Relaxed structures from a DFT study of SiF4 adsorbed on Mo/Si-terminated tetragonal MoSi2(110)

They can include metastable forms and reference structures, such as a clean host or a free molecule. Learned potentials proposed many of the starting structures, and made any amorphous part.

A slab (F4Mo28Si57), relaxed in rev-vdW-DF2 with the first 42 atoms held:
89
Lattice="12.0174 0 0 -6.0044 10.4182 0 0 0 25" pbc="T T F"
Si 10.746 0.245 6
Mo 8.155 0.744 6
Si 5.564 1.243 6
Si 3.021 1.733 6
Mo 0.43 2.232 6
Si 9.857 2.732 6
Si 7.314 3.222 6
Mo 4.723 3.721 6
Si 2.132 4.22 6
Si -0.411 4.71 6
Mo -3.002 5.209 6
Si 6.424 5.708 6
Si 3.881 6.198 6
Mo 1.29 6.697 6
Si -1.301 7.197 6
Si -3.844 7.686 6
Mo 5.583 8.186 6
Si 2.992 8.685 6
Si 0.449 9.175 6
Mo -2.142 9.674 6
Si -4.733 10.173 6
Mo 0 0 8.274
Si 9.426 0.499 8.274
Si 6.884 0.989 8.274
Mo 4.293 1.488 8.274
Si 1.702 1.988 8.274
Si -0.841 2.477 8.274
Mo 8.585 2.977 8.274
Si 5.994 3.476 8.274
Si 3.451 3.966 8.274
Mo 0.86 4.465 8.274
Si -1.731 4.964 8.274
Si 7.744 5.454 8.274
Mo 5.153 5.953 8.274
Si 2.562 6.452 8.274
Si 0.019 6.942 8.274
Mo -2.572 7.441 8.274
Si 6.854 7.941 8.274
Si 4.312 8.431 8.274
Mo 1.721 8.93 8.274
Si -0.871 9.429 8.274
Si -3.413 9.919 8.274
Mo 8.155 0.745 10.519
Mo 0.43 2.232 10.519
Mo 4.721 3.716 10.522
Mo -3.003 5.208 10.517
Mo 1.29 6.697 10.518
Mo 5.583 8.186 10.517
Mo -2.141 9.679 10.521
Si 10.745 0.245 10.57
Si 5.564 1.244 10.572
Si 3.021 1.734 10.572
Si 9.857 2.732 10.57
Si 7.314 3.222 10.569
Si 2.131 4.22 10.569
Si -0.412 4.71 10.569
Si 6.424 5.709 10.569
Si 3.882 6.199 10.569
Si -1.301 7.196 10.568
Si -3.844 7.685 10.568
Si 2.993 8.684 10.57
Si 0.451 9.175 10.567
Si -4.735 10.173 10.567
Mo 4.292 1.486 12.736
Mo 8.585 2.979 12.722
Mo 0.86 4.467 12.722
Mo 5.153 5.952 12.721
Mo -2.573 7.441 12.719
Mo 1.721 8.929 12.721
Mo 6.012 10.417 12.721
Si 9.402 0.501 12.828
Si 6.915 0.987 12.825
Si 1.669 1.99 12.825
Si -0.818 2.476 12.828
Si 5.974 3.485 12.822
Si 3.474 3.974 12.821
Si -1.755 4.967 12.826
Si 7.769 5.454 12.828
Si 2.537 6.454 12.827
Si 0.043 6.941 12.829
Si 6.829 7.94 12.83
Si 4.337 8.428 12.826
Si -0.892 9.419 12.814
Si -3.396 9.907 12.813
F 4.285 1.488 15.46
F -0.852 9.619 16.295
F -3.392 10.117 16.287
Si 4.049 0.303 16.492
F 4.162 0.902 17.942

A slab (F4Mo28Si57), relaxed in rev-vdW-DF2 with the first 42 atoms held:
89
Lattice="12.0174 0 0 -6.0044 10.4182 0 0 0 25" pbc="T T F"
Si 10.746 0.245 6
Mo 8.155 0.744 6
Si 5.564 1.243 6
Si 3.021 1.733 6
Mo 0.43 2.232 6
Si 9.857 2.732 6
Si 7.314 3.222 6
Mo 4.723 3.721 6
Si 2.132 4.22 6
Si -0.411 4.71 6
Mo -3.002 5.209 6
Si 6.424 5.708 6
Si 3.881 6.198 6
Mo 1.29 6.697 6
Si -1.301 7.197 6
Si -3.844 7.686 6
Mo 5.583 8.186 6
Si 2.992 8.685 6
Si 0.449 9.175 6
Mo -2.142 9.674 6
Si -4.733 10.173 6
Mo 0 0 8.274
Si 9.426 0.499 8.274
Si 6.884 0.989 8.274
Mo 4.293 1.488 8.274
Si 1.702 1.988 8.274
Si -0.841 2.477 8.274
Mo 8.585 2.977 8.274
Si 5.994 3.476 8.274
Si 3.451 3.966 8.274
Mo 0.86 4.465 8.274
Si -1.731 4.964 8.274
Si 7.744 5.454 8.274
Mo 5.153 5.953 8.274
Si 2.562 6.452 8.274
Si 0.019 6.942 8.274
Mo -2.572 7.441 8.274
Si 6.854 7.941 8.274
Si 4.312 8.431 8.274
Mo 1.721 8.93 8.274
Si -0.871 9.429 8.274
Si -3.413 9.919 8.274
Mo 8.154 0.739 10.522
Mo 0.43 2.232 10.517
Mo 4.723 3.721 10.518
Mo -3.002 5.21 10.517
Mo 1.292 6.702 10.522
Mo 5.583 8.186 10.519
Mo -2.142 9.674 10.519
Si 10.747 0.245 10.569
Si 5.564 1.244 10.569
Si 3.021 1.734 10.569
Si 9.857 2.732 10.568
Si 7.314 3.222 10.569
Si 2.132 4.219 10.568
Si -0.412 4.709 10.568
Si 6.425 5.708 10.569
Si 3.883 6.198 10.567
Si -1.302 7.197 10.567
Si -3.844 7.686 10.57
Si 2.993 8.685 10.572
Si 0.449 9.175 10.572
Si -4.732 10.174 10.569
Mo 0 0.002 12.722
Mo 4.293 1.49 12.722
Mo 8.586 2.975 12.721
Mo 0.86 4.465 12.719
Mo 5.154 5.952 12.721
Mo -2.572 7.44 12.721
Mo 1.72 8.928 12.736
Si 9.407 0.509 12.822
Si 6.907 0.997 12.822
Si 1.677 1.99 12.826
Si -0.816 2.477 12.828
Si 5.97 3.477 12.827
Si 3.476 3.964 12.829
Si -1.756 4.964 12.83
Si 7.769 5.452 12.826
Si 2.54 6.442 12.814
Si 0.037 6.931 12.814
Si 6.831 7.942 12.828
Si 4.344 8.428 12.825
Si -0.902 9.432 12.825
Si -3.39 9.918 12.828
F 1.713 8.927 15.455
F 2.651 6.667 16.291
F 0.099 7.096 16.307
Si 1.52 7.74 16.494
F 1.632 8.348 17.94

A slab (F4Mo28Si57), relaxed in rev-vdW-DF2 with the first 42 atoms held:
89
Lattice="12.0174 0 0 -6.0044 10.4182 0 0 0 25" pbc="T T F"
Si 10.746 0.245 6
Mo 8.155 0.744 6
Si 5.564 1.243 6
Si 3.021 1.733 6
Mo 0.43 2.232 6
Si 9.857 2.732 6
Si 7.314 3.222 6
Mo 4.723 3.721 6
Si 2.132 4.22 6
Si -0.411 4.71 6
Mo -3.002 5.209 6
Si 6.424 5.708 6
Si 3.881 6.198 6
Mo 1.29 6.697 6
Si -1.301 7.197 6
Si -3.844 7.686 6
Mo 5.583 8.186 6
Si 2.992 8.685 6
Si 0.449 9.175 6
Mo -2.142 9.674 6
Si -4.733 10.173 6
Mo 0 0 8.274
Si 9.426 0.499 8.274
Si 6.884 0.989 8.274
Mo 4.293 1.488 8.274
Si 1.702 1.988 8.274
Si -0.841 2.477 8.274
Mo 8.585 2.977 8.274
Si 5.994 3.476 8.274
Si 3.451 3.966 8.274
Mo 0.86 4.465 8.274
Si -1.731 4.964 8.274
Si 7.744 5.454 8.274
Mo 5.153 5.953 8.274
Si 2.562 6.452 8.274
Si 0.019 6.942 8.274
Mo -2.572 7.441 8.274
Si 6.854 7.941 8.274
Si 4.312 8.431 8.274
Mo 1.721 8.93 8.274
Si -0.871 9.429 8.274
Si -3.413 9.919 8.274
Mo 8.155 0.745 10.519
Mo 0.43 2.232 10.518
Mo 4.722 3.716 10.521
Mo -3.002 5.208 10.517
Mo 1.291 6.697 10.518
Mo 5.583 8.187 10.517
Mo -2.141 9.679 10.522
Si 10.745 0.245 10.57
Si 5.564 1.244 10.572
Si 3.021 1.733 10.571
Si 9.857 2.732 10.57
Si 7.314 3.222 10.568
Si 2.131 4.221 10.568
Si -0.412 4.71 10.57
Si 6.424 5.709 10.568
Si 3.882 6.199 10.569
Si -1.301 7.196 10.569
Si -3.843 7.686 10.569
Si 2.992 8.684 10.569
Si 0.45 9.175 10.569
Si -4.734 10.173 10.568
Mo 4.292 1.489 12.737
Mo 8.585 2.978 12.722
Mo 0.86 4.466 12.721
Mo 5.154 5.953 12.72
Mo -2.572 7.442 12.721
Mo 1.72 8.928 12.722
Mo 6.013 10.416 12.721
Si 9.402 0.501 12.829
Si 6.915 0.987 12.824
Si 1.671 1.99 12.817
Si -0.818 2.476 12.828
Si 5.976 3.487 12.821
Si 3.475 3.976 12.818
Si -1.756 4.966 12.827
Si 7.769 5.455 12.827
Si 2.537 6.455 12.829
Si 0.044 6.941 12.827
Si 6.829 7.941 12.829
Si 4.337 8.428 12.826
Si -0.893 9.42 12.822
Si -3.394 9.908 12.819
F 4.353 1.49 15.472
F 2.062 0.686 16.34
F 2.618 3.206 16.309
Si 3.195 1.76 16.524
F 3.808 1.643 17.966

A slab (F4Mo28Si57), relaxed in rev-vdW-DF2 with the first 42 atoms held:
89
Lattice="12.0174 0 0 -6.0044 10.4182 0 0 0 25" pbc="T T F"
Si 10.746 0.245 6
Mo 8.155 0.744 6
Si 5.564 1.243 6
Si 3.021 1.733 6
Mo 0.43 2.232 6
Si 9.857 2.732 6
Si 7.314 3.222 6
Mo 4.723 3.721 6
Si 2.132 4.22 6
Si -0.411 4.71 6
Mo -3.002 5.209 6
Si 6.424 5.708 6
Si 3.881 6.198 6
Mo 1.29 6.697 6
Si -1.301 7.197 6
Si -3.844 7.686 6
Mo 5.583 8.186 6
Si 2.992 8.685 6
Si 0.449 9.175 6
Mo -2.142 9.674 6
Si -4.733 10.173 6
Mo 0 0 8.274
Si 9.426 0.499 8.274
Si 6.884 0.989 8.274
Mo 4.293 1.488 8.274
Si 1.702 1.988 8.274
Si -0.841 2.477 8.274
Mo 8.585 2.977 8.274
Si 5.994 3.476 8.274
Si 3.451 3.966 8.274
Mo 0.86 4.465 8.274
Si -1.731 4.964 8.274
Si 7.744 5.454 8.274
Mo 5.153 5.953 8.274
Si 2.562 6.452 8.274
Si 0.019 6.942 8.274
Mo -2.572 7.441 8.274
Si 6.854 7.941 8.274
Si 4.312 8.431 8.274
Mo 1.721 8.93 8.274
Si -0.871 9.429 8.274
Si -3.413 9.919 8.274
Mo 8.154 0.739 10.521
Mo 0.43 2.232 10.517
Mo 4.723 3.721 10.518
Mo -3.002 5.21 10.517
Mo 1.291 6.702 10.522
Mo 5.583 8.186 10.519
Mo -2.142 9.674 10.519
Si 10.747 0.245 10.567
Si 5.562 1.244 10.567
Si 3.02 1.734 10.57
Si 9.857 2.733 10.568
Si 7.314 3.223 10.568
Si 2.131 4.22 10.569
Si -0.411 4.709 10.569
Si 6.424 5.708 10.569
Si 3.882 6.198 10.569
Si -1.301 7.196 10.569
Si -3.844 7.686 10.57
Si 2.992 8.684 10.572
Si 0.449 9.175 10.572
Si -4.732 10.173 10.57
Mo 0 0.001 12.721
Mo 4.292 1.49 12.721
Mo 8.586 2.977 12.719
Mo 0.86 4.466 12.721
Mo 5.152 5.951 12.722
Mo -2.572 7.439 12.722
Mo 1.72 8.932 12.736
Si 9.408 0.51 12.814
Si 6.905 1 12.813
Si 1.676 1.99 12.826
Si -0.816 2.478 12.83
Si 5.97 3.478 12.829
Si 3.475 3.964 12.827
Si -1.756 4.964 12.828
Si 7.768 5.451 12.826
Si 2.539 6.444 12.822
Si 0.038 6.932 12.821
Si 6.831 7.942 12.828
Si 4.343 8.428 12.825
Si -0.903 9.431 12.825
Si -3.389 9.918 12.828
F 1.704 8.93 15.457
F 9.356 0.314 16.304
F 6.813 0.793 16.281
Si 1.917 10.117 16.492
F 1.791 9.518 17.941

A slab (F4Mo28Si57), relaxed in rev-vdW-DF2 with the first 42 atoms held:
89
Lattice="12.0174 0 0 -6.0044 10.4182 0 0 0 25" pbc="T T F"
Si 10.746 0.245 6
Mo 8.155 0.744 6
Si 5.564 1.243 6
Si 3.021 1.733 6
Mo 0.43 2.232 6
Si 9.857 2.732 6
Si 7.314 3.222 6
Mo 4.723 3.721 6
Si 2.132 4.22 6
Si -0.411 4.71 6
Mo -3.002 5.209 6
Si 6.424 5.708 6
Si 3.881 6.198 6
Mo 1.29 6.697 6
Si -1.301 7.197 6
Si -3.844 7.686 6
Mo 5.583 8.186 6
Si 2.992 8.685 6
Si 0.449 9.175 6
Mo -2.142 9.674 6
Si -4.733 10.173 6
Mo 0 0 8.274
Si 9.426 0.499 8.274
Si 6.884 0.989 8.274
Mo 4.293 1.488 8.274
Si 1.702 1.988 8.274
Si -0.841 2.477 8.274
Mo 8.585 2.977 8.274
Si 5.994 3.476 8.274
Si 3.451 3.966 8.274
Mo 0.86 4.465 8.274
Si -1.731 4.964 8.274
Si 7.744 5.454 8.274
Mo 5.153 5.953 8.274
Si 2.562 6.452 8.274
Si 0.019 6.942 8.274
Mo -2.572 7.441 8.274
Si 6.854 7.941 8.274
Si 4.312 8.431 8.274
Mo 1.721 8.93 8.274
Si -0.871 9.429 8.274
Si -3.413 9.919 8.274
Mo 8.155 0.744 10.519
Mo 0.43 2.232 10.518
Mo 4.722 3.716 10.522
Mo -3.002 5.208 10.517
Mo 1.29 6.697 10.518
Mo 5.583 8.187 10.517
Mo -2.141 9.679 10.522
Si 10.745 0.245 10.57
Si 5.564 1.243 10.572
Si 3.021 1.733 10.571
Si 9.857 2.732 10.57
Si 7.314 3.222 10.569
Si 2.131 4.221 10.568
Si -0.412 4.71 10.57
Si 6.424 5.709 10.568
Si 3.882 6.199 10.569
Si -1.301 7.196 10.568
Si -3.844 7.686 10.569
Si 2.992 8.684 10.569
Si 0.45 9.175 10.569
Si -4.734 10.173 10.568
Mo 4.292 1.488 12.737
Mo 8.585 2.978 12.722
Mo 0.86 4.467 12.721
Mo 5.153 5.953 12.72
Mo -2.572 7.442 12.72
Mo 1.72 8.928 12.722
Mo -6.004 10.416 12.721
Si 9.402 0.501 12.829
Si 6.914 0.987 12.824
Si 1.671 1.99 12.817
Si -0.818 2.476 12.828
Si 5.976 3.487 12.821
Si 3.475 3.976 12.819
Si -1.756 4.966 12.827
Si 7.769 5.454 12.827
Si 2.537 6.455 12.828
Si 0.044 6.941 12.827
Si 6.829 7.941 12.829
Si 4.337 8.428 12.826
Si -0.893 9.419 12.821
Si -3.394 9.907 12.818
F 4.345 1.478 15.473
F 2.111 0.507 16.32
F 2.497 3.058 16.334
Si 3.169 1.65 16.526
F 3.786 1.549 17.968
